Relaxed surfaces of Na2Ca2N (P-3m1)

Miller indices refer to the conventional cell with roughly a = 3.6 Å, c = 25.2 Å. A slab's termination, or an adsorbate's site, needn't be the most stable one. Unless it was free, the lattice is the bulk crystal's, which may come from another functional.

A (0001) slab (4 Ca, 2 N and 4 Na atoms), relaxed in r2SCAN+rVV10 with the first 5 atoms held:
10
Lattice="3.6013 0 0 -1.8006 3.1188 0 0 0 36.8405" pbc="T T F"
N 1.801 1.04 12.292
Ca 0 0 13.532
Na 0 2.079 17.025
Na 0 0 20.189
Na 1.801 1.04 23.352
Na 0 0 7.661
Ca 0 2.079 11.051
Ca 0 0 26.758
N 0 2.079 28.06
Ca 1.801 1.04 29.245

A (0001) slab (4 Ca, 2 N and 4 Na atoms), relaxed in r2SCAN+rVV10 with the first 5 atoms held:
10
Lattice="3.6013 0 0 -1.8006 3.1188 0 0 0 36.884" pbc="T T F"
Na 1.801 1.04 13.837
Ca 0 0 17.331
N 0 2.079 18.57
Ca 1.801 1.04 19.815
Na 0 0 23.352
Na 0 2.079 7.723
Na 0 0 10.753
Ca 0 2.079 26.827
N 1.801 1.04 28.131
Ca 0 0 29.314
